Relaxed structures from a DFT study of N on W's site in free-standing monolayer WSi2N4

They can include metastable forms and reference structures, such as a clean host or a free molecule. Learned potentials proposed many of the starting structures, and made any amorphous part.

A slab (N145Si72W35, charge -1), relaxed in HSE06:
252
Lattice="17.3367 0 0 -8.6683 15.014 0 0 0 23" pbc="T T F"
N 4.333 0.827 8.034
N 7.222 0.832 8.029
N 10.11 0.833 8.026
N 13.001 0.83 8.028
N 2.89 3.326 8.036
N 5.779 3.334 8.027
N 8.668 3.336 8.027
N 11.557 3.335 8.028
N 14.448 3.33 8.031
N -1.438 5.825 8.022
N 1.443 5.83 8.019
N 4.334 5.837 8.027
N 7.224 5.839 8.028
N 10.113 5.838 8.028
N 13.004 5.836 8.026
N -2.884 8.333 8.023
N 0.002 8.337 8.022
N 2.888 8.339 8.023
N 5.78 8.342 8.029
N 8.669 8.342 8.028
N 11.558 8.34 8.029
N -4.323 10.831 8.022
N -1.44 10.838 8.021
N 1.442 10.84 8.021
N 4.328 10.839 8.021
N 7.225 10.847 8.039
N 10.113 10.845 8.039
N -5.75 13.321 7.972
N -2.882 13.34 8.029
N -0.002 13.344 8.025
N 2.882 13.342 8.021
N 5.765 13.336 7.999
N 8.668 13.345 8.038
N 1.447 0.806 8.077
N 15.9 0.82 8.088
N 0.005 3.282 8.121
Si 2.889 1.654 8.547
Si 5.776 1.663 8.527
Si 8.668 1.666 8.527
Si 11.558 1.664 8.528
Si 14.446 1.658 8.541
Si -1.448 4.156 8.54
Si 1.451 4.163 8.53
Si 4.336 4.167 8.527
Si 7.224 4.17 8.527
Si 10.113 4.17 8.527
Si 13.003 4.167 8.529
Si -2.885 6.666 8.522
Si 0.001 6.669 8.522
Si 2.889 6.672 8.521
Si 5.78 6.675 8.527
Si 8.669 6.676 8.527
Si 11.559 6.672 8.527
Si -4.329 9.168 8.526
Si -1.442 9.172 8.523
Si 1.445 9.175 8.523
Si 4.333 9.177 8.526
Si 7.225 9.182 8.53
Si 10.113 9.179 8.53
Si -5.767 11.672 8.521
Si -2.884 11.671 8.522
Si 0.001 11.676 8.524
Si 2.887 11.677 8.522
Si 5.773 11.681 8.525
Si 8.668 11.689 8.55
Si -4.335 14.165 8.524
Si -1.444 14.177 8.528
Si 1.444 14.177 8.526
Si 4.335 14.171 8.528
Si 0.011 1.602 8.607
Si -7.201 14.134 8.553
Si 7.212 14.151 8.59
N -7.067 14.05 10.23
N 2.876 1.662 10.272
N 5.774 1.672 10.259
N 8.662 1.67 10.258
N 11.543 1.668 10.257
N 14.421 1.676 10.263
N -1.459 4.201 10.262
N 1.465 4.235 10.255
N 4.341 4.176 10.259
N 7.223 4.173 10.258
N 10.108 4.174 10.258
N 12.996 4.181 10.259
N -2.89 6.681 10.254
N 0.001 6.689 10.254
N 2.896 6.693 10.254
N 5.782 6.679 10.258
N 8.668 6.677 10.258
N 11.555 6.675 10.258
N -4.327 9.168 10.257
N -1.441 9.177 10.255
N 1.444 9.18 10.255
N 4.333 9.179 10.257
N 7.227 9.183 10.26
N 10.11 9.18 10.26
N -5.744 11.652 10.26
N -2.876 11.671 10.254
N -0.001 11.677 10.255
N 2.878 11.675 10.254
N 5.754 11.67 10.257
N 8.672 11.723 10.277
N 7.137 14.125 10.274
N -4.322 14.174 10.263
N -1.445 14.181 10.259
N 1.436 14.18 10.256
N 4.31 14.177 10.257
N 0.004 1.669 10.401
W 5.778 0.003 11.5
W 8.664 0.001 11.501
W 11.547 0 11.501
W 14.445 0 11.501
N 0.483 0.825 11.5
W 4.331 2.504 11.5
W 7.22 2.505 11.501
W 10.105 2.505 11.501
W 12.984 2.504 11.501
W 15.825 2.547 11.501
W 1.461 2.625 11.501
W -2.897 5.025 11.501
W 0.003 5.039 11.501
W 2.911 5.041 11.501
W 5.784 5.011 11.501
W 8.667 5.009 11.501
W 11.551 5.009 11.501
W -4.334 7.508 11.501
W -1.446 7.516 11.501
W 1.447 7.521 11.501
W 4.339 7.519 11.501
W 7.226 7.516 11.501
W 10.111 7.513 11.5
W -5.772 9.998 11.5
W -2.883 10.007 11.5
W 0.001 10.012 11.501
W 2.886 10.014 11.501
W 5.779 10.012 11.501
W 8.667 10.035 11.5
W -7.169 12.53 11.5
W -4.311 12.501 11.5
W -1.441 12.511 11.5
W 1.44 12.512 11.501
W 4.315 12.509 11.501
W 7.169 12.567 11.5
W -5.809 14.97 11.5
N 0.004 1.669 12.6
N 2.877 1.662 12.729
N 5.774 1.672 12.742
N 8.662 1.67 12.743
N 11.543 1.668 12.744
N 14.421 1.676 12.739
N -1.459 4.201 12.74
N 1.465 4.235 12.747
N 4.341 4.176 12.743
N 7.223 4.173 12.743
N 10.108 4.174 12.743
N 12.996 4.181 12.743
N -2.89 6.681 12.747
N 0.001 6.69 12.748
N 2.896 6.693 12.748
N 5.782 6.679 12.743
N 8.668 6.677 12.743
N 11.555 6.675 12.743
N -4.327 9.168 12.744
N -1.442 9.177 12.746
N 1.444 9.18 12.747
N 4.333 9.179 12.744
N 7.227 9.183 12.741
N 10.11 9.18 12.741
N -5.744 11.652 12.741
N -2.876 11.671 12.747
N -0.001 11.677 12.746
N 2.878 11.675 12.748
N 5.754 11.67 12.744
N 8.672 11.723 12.723
N 7.137 14.125 12.726
N -4.322 14.174 12.737
N -1.445 14.181 12.742
N 1.436 14.18 12.745
N 4.309 14.177 12.745
N -7.067 14.05 12.771
Si 0.011 1.602 14.395
Si -7.201 14.134 14.447
Si 7.212 14.152 14.411
Si 2.889 1.654 14.454
Si 5.776 1.663 14.473
Si 8.668 1.666 14.474
Si 11.558 1.664 14.474
Si 14.446 1.658 14.461
Si -1.447 4.156 14.462
Si 1.451 4.163 14.472
Si 4.336 4.167 14.474
Si 7.224 4.17 14.475
Si 10.113 4.17 14.474
Si 13.003 4.167 14.472
Si -2.885 6.666 14.479
Si 0.001 6.669 14.48
Si 2.889 6.672 14.48
Si 5.78 6.675 14.474
Si 8.669 6.676 14.474
Si 11.559 6.672 14.474
Si -4.329 9.168 14.475
Si -1.442 9.172 14.478
Si 1.445 9.175 14.479
Si 4.333 9.177 14.476
Si 7.225 9.182 14.471
Si 10.113 9.179 14.47
Si -5.767 11.672 14.479
Si -2.884 11.671 14.478
Si 0.001 11.676 14.477
Si 2.887 11.677 14.479
Si 5.773 11.681 14.476
Si 8.668 11.689 14.451
Si -4.335 14.165 14.476
Si -1.444 14.177 14.473
Si 1.444 14.177 14.476
Si 4.335 14.171 14.473
N 1.447 0.806 14.925
N 15.9 0.82 14.914
N 0.005 3.282 14.881
N 4.333 0.827 14.966
N 7.222 0.832 14.972
N 10.11 0.833 14.975
N 13.001 0.83 14.974
N 2.89 3.326 14.966
N 5.779 3.334 14.974
N 8.668 3.336 14.974
N 11.557 3.335 14.973
N 14.448 3.33 14.971
N -1.438 5.825 14.979
N 1.443 5.83 14.983
N 4.335 5.837 14.974
N 7.224 5.839 14.973
N 10.113 5.838 14.974
N 13.004 5.836 14.976
N -2.884 8.333 14.978
N 0.002 8.337 14.98
N 2.888 8.339 14.979
N 5.78 8.342 14.972
N 8.669 8.342 14.972
N 11.558 8.34 14.972
N -4.323 10.831 14.978
N -1.44 10.838 14.98
N 1.442 10.84 14.98
N 4.328 10.839 14.98
N 7.225 10.847 14.962
N 10.113 10.845 14.961
N -5.75 13.321 15.028
N -2.882 13.34 14.972
N -0.002 13.344 14.976
N 2.882 13.342 14.98
N 5.765 13.336 15.002
N 8.668 13.345 14.962

A slab (N145Si72W35, charge -1, net moment 2 μB), relaxed in HSE06:
252
Lattice="17.3367 0 0 -8.6683 15.014 0 0 0 23" pbc="T T F"
N 1.467 0.847 7.961
N 4.34 0.835 8.043
N 7.225 0.835 8.041
N 10.114 0.832 8.04
N 13.007 0.829 8.046
N 15.895 0.822 8.03
N 2.893 3.341 8.043
N 5.782 3.338 8.042
N 8.67 3.337 8.039
N 11.559 3.333 8.037
N 14.45 3.327 8.045
N -1.446 5.83 8.04
N 1.442 5.829 8.047
N 4.335 5.84 8.042
N 7.225 5.84 8.039
N 10.113 5.839 8.037
N 13.002 5.835 8.037
N -2.894 8.339 8.036
N -0.006 8.335 8.037
N 2.883 8.335 8.038
N 5.778 8.343 8.04
N 8.666 8.344 8.037
N 11.554 8.343 8.036
N -4.343 10.847 8.04
N -1.453 10.842 8.037
N 1.434 10.837 8.034
N 4.322 10.834 8.034
N 7.221 10.85 8.046
N 10.106 10.851 8.045
N -2.9 13.349 8.047
N -0.009 13.344 8.038
N 2.875 13.34 8.034
N 5.749 13.329 7.982
N 8.659 13.355 8.03
N 0.001 3.321 8.068
N -5.792 13.354 8.068
Si 0.014 1.641 8.476
Si 2.899 1.674 8.542
Si 5.784 1.67 8.544
Si 8.672 1.668 8.54
Si 11.564 1.663 8.541
Si 4.338 4.174 8.544
Si 7.227 4.173 8.54
Si 10.117 4.17 8.537
Si 13.005 4.164 8.538
Si -2.891 6.669 8.537
Si -0.003 6.667 8.541
Si 2.888 6.669 8.542
Si 5.781 6.677 8.54
Si 8.669 6.677 8.537
Si 11.558 6.673 8.536
Si -4.339 9.176 8.537
Si -1.45 9.172 8.537
Si 1.439 9.171 8.537
Si 4.329 9.173 8.539
Si 7.222 9.184 8.541
Si 10.109 9.181 8.538
Si -2.896 11.678 8.541
Si -0.007 11.675 8.537
Si 2.88 11.672 8.534
Si 5.765 11.68 8.534
Si -7.241 14.205 8.476
Si -1.449 14.18 8.542
Si 1.44 14.177 8.539
Si 4.33 14.166 8.534
Si 14.457 1.655 8.556
Si -1.449 4.162 8.551
Si 1.449 4.164 8.559
Si -5.789 11.678 8.55
Si 8.662 11.693 8.556
Si -4.338 14.187 8.559
Si 7.188 14.159 8.569
N 0.128 1.516 10.243
N 7.101 14.109 10.243
N -7.291 14.366 10.243
N 14.486 1.643 10.282
N 2.904 1.677 10.272
N 5.783 1.672 10.274
N 8.671 1.67 10.27
N 11.565 1.667 10.27
N -1.427 4.158 10.275
N 1.451 4.164 10.286
N 4.34 4.172 10.274
N 7.228 4.173 10.27
N 10.118 4.171 10.268
N 13.012 4.164 10.267
N -2.887 6.671 10.267
N 0.001 6.672 10.27
N 2.89 6.67 10.272
N 5.782 6.675 10.27
N 8.672 6.677 10.268
N 11.56 6.674 10.266
N -4.335 9.179 10.267
N -1.447 9.174 10.268
N 1.439 9.171 10.268
N 4.329 9.169 10.269
N 7.226 9.182 10.269
N 10.112 9.186 10.267
N -5.781 11.699 10.275
N -2.89 11.679 10.27
N -0.007 11.675 10.268
N 2.873 11.668 10.265
N 5.755 11.665 10.267
N 8.666 11.724 10.282
N -4.337 14.189 10.286
N -1.447 14.182 10.272
N 1.437 14.178 10.269
N 4.312 14.166 10.268
N 0.624 0.36 10.921
W 2.885 -0.001 11.545
W 5.783 0.005 11.517
W 8.668 0.001 11.512
W -1.396 2.493 11.537
W 1.442 2.499 11.545
W 4.339 2.505 11.516
W 7.229 2.506 11.514
W 10.121 2.503 11.511
W 13.024 2.49 11.508
W -2.883 4.999 11.509
W 0.006 5.007 11.517
W 2.896 5.006 11.517
W 5.785 5.008 11.514
W 8.675 5.008 11.511
W 11.565 5.003 11.509
W -4.333 7.508 11.508
W -1.445 7.506 11.511
W 1.444 7.506 11.513
W 4.335 7.507 11.512
W 7.228 7.514 11.511
W 10.115 7.515 11.508
W -5.781 10.018 11.508
W -2.89 10.01 11.511
W -0.004 10.007 11.512
W 2.882 10.004 11.511
W 5.775 10.007 11.51
W 8.668 10.034 11.508
W -4.329 12.516 11.517
W -1.446 12.512 11.513
W 1.437 12.508 11.511
W 4.313 12.5 11.51
W 7.19 12.543 11.513
W -7.207 12.559 11.537
W 2.885 15.011 11.51
W 5.789 14.969 11.513
N 14.477 1.646 12.745
N 11.566 1.668 12.749
N 13.011 4.165 12.749
N -2.889 6.671 12.75
N 11.561 6.675 12.749
N -4.336 9.176 12.75
N 7.228 9.182 12.749
N 10.112 9.186 12.748
N 8.664 11.714 12.745
N 2.886 1.666 12.77
N 5.784 1.674 12.759
N 8.674 1.671 12.754
N -0.001 1.822 12.788
N -1.441 4.179 12.757
N 1.455 4.182 12.762
N 4.342 4.173 12.759
N 7.231 4.175 12.755
N 10.12 4.172 12.751
N 0 6.675 12.756
N 2.892 6.674 12.756
N 5.784 6.676 12.754
N 8.673 6.678 12.751
N -1.447 9.174 12.754
N 1.44 9.172 12.756
N 4.33 9.172 12.753
N -5.769 11.676 12.757
N -2.887 11.676 12.756
N -0.005 11.675 12.755
N 2.875 11.669 12.756
N 5.757 11.666 12.751
N -7.091 14.102 12.788
N 7.115 14.117 12.755
N -4.319 14.183 12.762
N -1.442 14.181 12.756
N 1.44 14.178 12.753
N 4.313 14.167 12.751
Si 7.22 14.178 14.436
Si 0.003 1.673 14.464
Si 2.881 1.663 14.509
Si 5.78 1.669 14.491
Si 8.674 1.669 14.486
Si 11.568 1.665 14.48
Si 14.466 1.655 14.478
Si -1.432 4.165 14.498
Si 1.438 4.168 14.505
Si 4.335 4.171 14.491
Si 7.228 4.173 14.487
Si 10.12 4.171 14.484
Si 13.012 4.164 14.481
Si -2.888 6.671 14.483
Si 0 6.672 14.49
Si 2.89 6.675 14.488
Si 5.782 6.678 14.486
Si 8.672 6.679 14.484
Si 11.56 6.674 14.482
Si -4.336 9.177 14.482
Si -1.446 9.174 14.487
Si 1.444 9.175 14.488
Si 4.335 9.179 14.485
Si 7.226 9.186 14.48
Si 10.112 9.186 14.481
Si -5.777 11.691 14.498
Si -2.89 11.678 14.49
Si -0.001 11.677 14.488
Si 2.888 11.677 14.488
Si 5.775 11.689 14.487
Si 8.667 11.7 14.478
Si -7.218 14.18 14.464
Si -4.34 14.175 14.504
Si -1.443 14.18 14.488
Si 1.448 14.178 14.485
Si 4.342 14.171 14.487
N 1.447 0.836 14.995
N 4.339 0.836 14.991
N 7.229 0.836 14.985
N 10.118 0.834 14.981
N 13.008 0.832 14.974
N 15.898 0.829 14.98
N 2.894 3.34 14.991
N 5.784 3.339 14.987
N 8.673 3.338 14.983
N 11.563 3.335 14.98
N 14.452 3.331 14.977
N 0.004 3.354 15.039
N -1.446 5.842 14.986
N 1.447 5.845 14.987
N 4.338 5.842 14.985
N 7.228 5.842 14.983
N 10.115 5.84 14.981
N 13.003 5.837 14.978
N -2.892 8.34 14.98
N -0.002 8.342 14.986
N 2.89 8.342 14.985
N 5.782 8.345 14.981
N 8.67 8.346 14.979
N 11.556 8.343 14.978
N -4.332 10.841 14.985
N -1.445 10.842 14.986
N 1.441 10.841 14.988
N 4.33 10.841 14.985
N 7.224 10.85 14.974
N 10.111 10.85 14.977
N -5.762 13.341 15.039
N -2.883 13.345 14.987
N 0.001 13.345 14.985
N 2.885 13.343 14.985
N 5.767 13.339 15.018
N 8.668 13.354 14.98

A slab (N145Si72W35, charge -1), relaxed in HSE06:
252
Lattice="17.3367 0 0 -8.6683 15.014 0 0 0 23" pbc="T T F"
N 1.469 0.848 7.96
N 4.341 0.835 8.041
N 7.225 0.835 8.039
N 10.114 0.832 8.037
N 13.007 0.829 8.042
N 15.897 0.821 8.033
N 2.894 3.341 8.041
N 5.782 3.338 8.04
N 8.67 3.336 8.036
N 11.559 3.333 8.034
N 14.45 3.327 8.041
N -1.446 5.827 8.042
N 1.442 5.829 8.044
N 4.335 5.84 8.039
N 7.224 5.84 8.036
N 10.113 5.839 8.034
N 13.001 5.835 8.034
N -2.895 8.338 8.034
N -0.007 8.334 8.035
N 2.883 8.335 8.035
N 5.777 8.343 8.037
N 8.666 8.344 8.034
N 11.554 8.342 8.034
N -4.345 10.848 8.042
N -1.454 10.841 8.035
N 1.433 10.837 8.031
N 4.321 10.834 8.029
N 7.221 10.85 8.042
N 10.106 10.851 8.041
N -2.899 13.348 8.044
N -0.009 13.343 8.035
N 2.875 13.339 8.029
N 5.752 13.33 7.989
N 8.66 13.356 8.033
N 0.001 3.32 8.068
N -5.792 13.354 8.067
Si 0.016 1.641 8.477
Si 2.9 1.674 8.543
Si 5.784 1.67 8.541
Si 8.672 1.668 8.537
Si 11.564 1.663 8.537
Si 4.339 4.174 8.541
Si 7.227 4.173 8.538
Si 10.117 4.169 8.535
Si 13.005 4.164 8.535
Si -2.891 6.668 8.535
Si -0.003 6.666 8.539
Si 2.887 6.669 8.539
Si 5.78 6.677 8.538
Si 8.669 6.677 8.535
Si 11.557 6.673 8.533
Si -4.34 9.176 8.535
Si -1.45 9.172 8.535
Si 1.438 9.17 8.535
Si 4.328 9.173 8.536
Si 7.222 9.183 8.537
Si 10.108 9.181 8.535
Si -2.897 11.678 8.539
Si -0.008 11.674 8.535
Si 2.88 11.672 8.53
Si 5.764 11.679 8.532
Si -7.239 14.207 8.476
Si -1.449 14.18 8.539
Si 1.44 14.176 8.535
Si 4.328 14.167 8.532
Si 14.456 1.655 8.553
Si -1.45 4.159 8.551
Si 1.45 4.164 8.556
Si -5.791 11.679 8.551
Si 8.661 11.692 8.553
Si -4.337 14.188 8.556
Si 7.189 14.16 8.573
N 0.136 1.518 10.245
N -7.285 14.37 10.243
N 14.484 1.649 10.277
N 2.906 1.678 10.272
N 5.784 1.672 10.272
N 8.672 1.67 10.268
N 11.563 1.666 10.266
N -1.428 4.149 10.277
N 1.452 4.166 10.284
N 4.34 4.173 10.272
N 7.229 4.173 10.268
N 10.118 4.171 10.265
N 13.011 4.164 10.264
N -2.887 6.67 10.265
N 0 6.67 10.268
N 2.89 6.671 10.269
N 5.782 6.675 10.268
N 8.672 6.677 10.265
N 11.56 6.674 10.264
N -4.336 9.179 10.265
N -1.448 9.173 10.265
N 1.438 9.171 10.265
N 4.328 9.17 10.266
N 7.224 9.181 10.266
N 10.112 9.186 10.264
N -5.789 11.703 10.277
N -2.892 11.679 10.268
N -0.007 11.674 10.265
N 2.873 11.668 10.261
N 5.753 11.662 10.262
N 8.67 11.719 10.277
N 7.11 14.114 10.253
N -4.335 14.189 10.283
N -1.446 14.181 10.269
N 1.437 14.177 10.266
N 4.308 14.165 10.262
N 0.641 0.368 10.931
W 5.784 0.005 11.514
W 8.669 0.001 11.51
W -1.403 2.477 11.537
W 1.441 2.504 11.545
W 4.34 2.506 11.514
W 7.23 2.506 11.512
W 10.121 2.503 11.508
W 13.022 2.489 11.505
W -2.883 4.996 11.506
W 0.006 5.005 11.515
W 2.896 5.007 11.515
W 5.785 5.008 11.512
W 8.675 5.008 11.508
W 11.565 5.003 11.506
W -4.333 7.508 11.505
W -1.445 7.505 11.508
W 1.444 7.505 11.511
W 4.335 7.507 11.51
W 7.228 7.514 11.508
W 10.115 7.514 11.506
W -5.783 10.019 11.506
W -2.892 10.01 11.508
W -0.005 10.007 11.509
W 2.882 10.005 11.508
W 5.774 10.006 11.507
W 8.667 10.033 11.505
W -4.331 12.517 11.515
W -1.447 12.512 11.511
W 1.437 12.507 11.508
W 4.313 12.499 11.507
W 7.188 12.543 11.509
W -7.225 12.56 11.536
W -5.779 15.01 11.545
W 2.884 15.011 11.507
W 5.789 14.967 11.509
N 11.565 1.667 12.747
N 14.476 1.656 12.744
N 10.12 4.172 12.749
N 13.01 4.164 12.746
N -2.89 6.67 12.747
N 8.673 6.678 12.749
N 11.56 6.674 12.747
N -4.337 9.177 12.747
N 7.226 9.182 12.747
N 10.112 9.185 12.746
N 5.755 11.663 12.75
N 8.672 11.709 12.744
N 7.123 14.122 12.737
N 4.31 14.166 12.75
N 2.886 1.666 12.766
N 5.785 1.674 12.756
N 8.674 1.67 12.751
N 0.008 1.831 12.787
N -1.442 4.172 12.752
N 1.454 4.186 12.761
N 4.342 4.173 12.756
N 7.231 4.175 12.753
N -0.001 6.674 12.753
N 2.892 6.675 12.753
N 5.784 6.677 12.751
N -1.448 9.173 12.751
N 1.439 9.172 12.753
N 4.33 9.172 12.751
N -5.776 11.68 12.752
N -2.889 11.677 12.753
N -0.005 11.674 12.753
N 2.875 11.669 12.754
N -7.079 14.105 12.787
N -4.316 14.181 12.76
N -1.442 14.181 12.753
N 1.44 14.178 12.751
Si 7.221 14.179 14.426
Si 0.006 1.677 14.461
Si 2.882 1.664 14.505
Si 5.781 1.669 14.489
Si 8.675 1.668 14.483
Si 11.568 1.665 14.478
Si 14.466 1.657 14.477
Si -1.432 4.164 14.494
Si 1.438 4.17 14.503
Si 4.336 4.172 14.489
Si 7.228 4.173 14.485
Si 10.12 4.171 14.481
Si 13.011 4.165 14.478
Si -2.889 6.67 14.479
Si 0 6.673 14.487
Si 2.891 6.675 14.485
Si 5.782 6.678 14.483
Si 8.672 6.679 14.481
Si 11.56 6.674 14.479
Si -4.336 9.177 14.479
Si -1.447 9.174 14.483
Si 1.443 9.175 14.485
Si 4.334 9.179 14.483
Si 7.226 9.186 14.478
Si 10.112 9.186 14.478
Si -5.778 11.692 14.494
Si -2.89 11.678 14.487
Si -0.001 11.677 14.485
Si 2.888 11.677 14.487
Si 5.775 11.688 14.482
Si 8.667 11.7 14.477
Si -7.213 14.181 14.461
Si -4.338 14.175 14.503
Si -1.442 14.18 14.485
Si 1.448 14.178 14.483
Si 4.341 14.171 14.482
N 1.448 0.836 14.992
N 4.34 0.836 14.988
N 7.229 0.836 14.982
N 10.118 0.834 14.979
N 13.009 0.832 14.972
N 15.901 0.829 14.97
N 2.894 3.341 14.988
N 5.784 3.34 14.985
N 8.674 3.338 14.981
N 11.563 3.335 14.977
N 14.452 3.332 14.976
N 0.004 3.356 15.04
N -1.446 5.842 14.98
N 1.448 5.846 14.986
N 4.338 5.843 14.983
N 7.228 5.843 14.981
N 10.115 5.84 14.978
N 13.003 5.836 14.976
N -2.892 8.34 14.977
N -0.002 8.342 14.983
N 2.89 8.343 14.983
N 5.782 8.346 14.979
N 8.67 8.346 14.977
N 11.556 8.343 14.976
N -4.332 10.841 14.98
N -1.445 10.841 14.983
N 1.441 10.841 14.985
N 4.33 10.842 14.985
N 7.225 10.85 14.972
N 10.112 10.85 14.976
N -5.76 13.34 15.039
N -2.882 13.345 14.985
N 0.002 13.345 14.983
N 2.886 13.343 14.985
N 5.771 13.341 15.006
N 8.669 13.356 14.97

A slab (N145Si72W35, charge -2, net moment 1 μB), relaxed in r2SCAN+rVV10:
252
Lattice="17.354 0 0 -8.677 15.029 0 0 0 23" pbc="T T F"
N 1.463 0.845 7.952
N 4.341 0.835 8.023
N 7.23 0.835 8.019
N 10.122 0.833 8.015
N 13.016 0.83 8.015
N 15.908 0.825 8.006
N -0.001 3.324 8.047
N 2.893 3.342 8.023
N 5.785 3.34 8.02
N 8.677 3.339 8.017
N 11.57 3.337 8.015
N 14.462 3.335 8.016
N -1.447 5.836 8.018
N 1.443 5.834 8.025
N 4.338 5.844 8.019
N 7.231 5.845 8.017
N 10.123 5.844 8.014
N 13.014 5.842 8.013
N -2.896 8.347 8.013
N -0.006 8.343 8.015
N 2.885 8.342 8.015
N 5.782 8.349 8.015
N 11.567 8.35 8.013
N 8.675 8.351 8.015
N 1.435 10.848 8.011
N 4.325 10.845 8.007
N -4.346 10.858 8.018
N -1.455 10.852 8.015
N 7.227 10.857 8.014
N 10.119 10.857 8.015
N 5.759 13.344 7.964
N -5.799 13.366 8.046
N -2.903 13.361 8.025
N -0.009 13.357 8.015
N 2.878 13.352 8.007
N 8.668 13.364 8.006
Si 0.007 1.642 8.473
Si 2.895 1.672 8.536
Si 5.785 1.67 8.528
Si 8.679 1.668 8.523
Si 11.575 1.663 8.522
Si 14.468 1.659 8.535
Si -1.452 4.164 8.538
Si 1.447 4.166 8.544
Si 4.339 4.175 8.528
Si 7.232 4.176 8.523
Si 10.126 4.173 8.52
Si 13.019 4.169 8.522
Si -2.893 6.675 8.52
Si -0.004 6.673 8.525
Si 2.889 6.675 8.525
Si 5.784 6.682 8.523
Si 8.677 6.683 8.52
Si 11.57 6.68 8.519
Si -4.343 9.186 8.52
Si -1.451 9.182 8.52
Si 1.44 9.18 8.52
Si 4.333 9.184 8.52
Si 7.228 9.193 8.522
Si 10.12 9.19 8.521
Si -5.797 11.69 8.537
Si -2.9 11.689 8.525
Si -0.007 11.686 8.52
Si 2.885 11.685 8.516
Si 5.773 11.693 8.517
Si 8.671 11.7 8.535
Si -7.252 14.214 8.473
Si -4.345 14.2 8.544
Si -1.452 14.193 8.525
Si 1.443 14.19 8.52
Si 4.337 14.182 8.518
Si 7.2 14.176 8.563
N 0.112 1.528 10.235
N 11.572 1.668 10.249
N 10.127 4.176 10.249
N 13.023 4.173 10.249
N -2.889 6.678 10.248
N 8.679 6.682 10.249
N 11.571 6.681 10.248
N -4.338 9.188 10.248
N -1.448 9.183 10.249
N 1.441 9.181 10.249
N 4.333 9.18 10.248
N 7.23 9.187 10.249
N 10.126 9.192 10.248
N -0.006 11.687 10.249
N 2.879 11.682 10.245
N 5.767 11.679 10.243
N 7.146 14.145 10.234
N 1.44 14.191 10.248
N 4.321 14.184 10.243
N -7.298 14.362 10.235
N 2.902 1.676 10.261
N 5.786 1.673 10.256
N 8.678 1.671 10.251
N 14.482 1.661 10.251
N -1.432 4.161 10.259
N 1.45 4.171 10.269
N 4.342 4.175 10.256
N 7.233 4.176 10.252
N 0 6.679 10.252
N 2.892 6.678 10.253
N 5.786 6.68 10.251
N -5.79 11.709 10.258
N -2.893 11.689 10.252
N 8.679 11.712 10.251
N -4.34 14.2 10.268
N -1.447 14.194 10.253
N 0.616 0.355 10.935
W 5.788 0.003 11.507
W 8.679 0 11.502
W -1.417 2.476 11.523
W 1.429 2.505 11.544
W 4.338 2.505 11.508
W 7.234 2.507 11.504
W 10.129 2.504 11.5
W 13.032 2.495 11.497
W -2.884 5.003 11.501
W 0.002 5.01 11.51
W 2.897 5.011 11.508
W 5.788 5.012 11.504
W 8.681 5.012 11.501
W 11.576 5.008 11.499
W -4.337 7.516 11.499
W -1.447 7.514 11.502
W 1.445 7.514 11.504
W 4.339 7.516 11.502
W 7.233 7.52 11.5
W 10.125 7.521 11.499
W -5.786 10.03 11.5
W -2.893 10.02 11.502
W -0.003 10.018 11.502
W 2.887 10.017 11.5
W 5.782 10.023 11.498
W 8.676 10.038 11.497
W -4.337 12.526 11.509
W -1.447 12.523 11.504
W 1.442 12.521 11.5
W 4.327 12.518 11.497
W -7.241 12.564 11.523
W 7.221 12.56 11.5
W -5.793 15.014 11.543
W 2.894 15.025 11.498
W 5.811 15.003 11.5
N 11.574 1.669 12.748
N 14.477 1.66 12.748
N 13.021 4.172 12.748
N 11.572 6.681 12.749
N 7.232 9.189 12.748
N 10.124 9.191 12.748
N 5.769 11.681 12.75
N 8.676 11.707 12.748
N 4.324 14.185 12.75
N 7.166 14.157 12.731
N 2.882 1.664 12.77
N 5.789 1.674 12.758
N 8.681 1.671 12.752
N 0.016 1.824 12.79
N -1.446 4.181 12.76
N 1.454 4.193 12.763
N 4.344 4.176 12.758
N 7.236 4.178 12.754
N 10.128 4.176 12.75
N -2.892 6.679 12.751
N 0 6.684 12.757
N 2.895 6.683 12.755
N 5.788 6.683 12.753
N 8.681 6.683 12.75
N -4.339 9.185 12.751
N -1.448 9.184 12.754
N 1.443 9.183 12.755
N 4.336 9.184 12.752
N -5.779 11.687 12.759
N -2.889 11.687 12.756
N -0.003 11.687 12.754
N 2.882 11.683 12.754
N -7.09 14.131 12.79
N -4.319 14.191 12.763
N -1.442 14.194 12.755
N 1.444 14.192 12.752
Si 7.238 14.198 14.412
Si 0.006 1.674 14.458
Si 2.881 1.663 14.506
Si 5.785 1.669 14.488
Si 8.683 1.669 14.482
Si 11.582 1.666 14.477
Si 14.481 1.659 14.474
Si -1.433 4.169 14.495
Si 1.437 4.173 14.503
Si 4.338 4.175 14.488
Si 7.234 4.177 14.484
Si 10.13 4.175 14.48
Si 13.026 4.169 14.478
Si -2.89 6.678 14.482
Si 0 6.68 14.489
Si 2.893 6.683 14.485
Si 5.787 6.685 14.482
Si 8.68 6.686 14.48
Si 11.573 6.681 14.48
Si -4.339 9.187 14.481
Si -1.446 9.184 14.485
Si 1.447 9.186 14.485
Si 4.341 9.192 14.482
Si 7.233 9.197 14.477
Si 10.123 9.196 14.478
Si -5.783 11.703 14.495
Si -2.892 11.689 14.488
Si 0.002 11.689 14.485
Si 2.896 11.691 14.484
Si 5.786 11.704 14.478
Si 8.677 11.711 14.474
Si -7.224 14.197 14.458
Si -4.345 14.187 14.503
Si -1.443 14.193 14.485
Si 1.453 14.192 14.482
Si 4.352 14.188 14.478
N 1.451 0.838 15.009
N 4.344 0.836 14.994
N 7.236 0.836 14.987
N 10.128 0.835 14.984
N 13.02 0.834 14.98
N 15.915 0.834 14.979
N 2.896 3.344 14.994
N 5.789 3.342 14.99
N 8.681 3.341 14.985
N 11.574 3.339 14.982
N 14.465 3.338 14.985
N 0.004 3.361 15.048
N 4.342 5.848 14.988
N 7.234 5.848 14.985
N 10.125 5.846 14.983
N 13.017 5.844 14.983
N -1.446 5.851 14.991
N 1.45 5.853 14.992
N -2.893 8.349 14.985
N 0 8.352 14.99
N 2.894 8.352 14.988
N 5.787 8.354 14.984
N 8.679 8.354 14.982
N 11.569 8.351 14.983
N -4.333 10.851 14.991
N -1.444 10.853 14.99
N 1.446 10.854 14.99
N 4.337 10.854 14.989
N 7.232 10.859 14.98
N 10.123 10.859 14.985
N -5.765 13.352 15.047
N -2.883 13.358 14.992
N 0.003 13.359 14.988
N 2.891 13.358 14.989
N 5.782 13.358 15.008
N 8.68 13.366 14.979
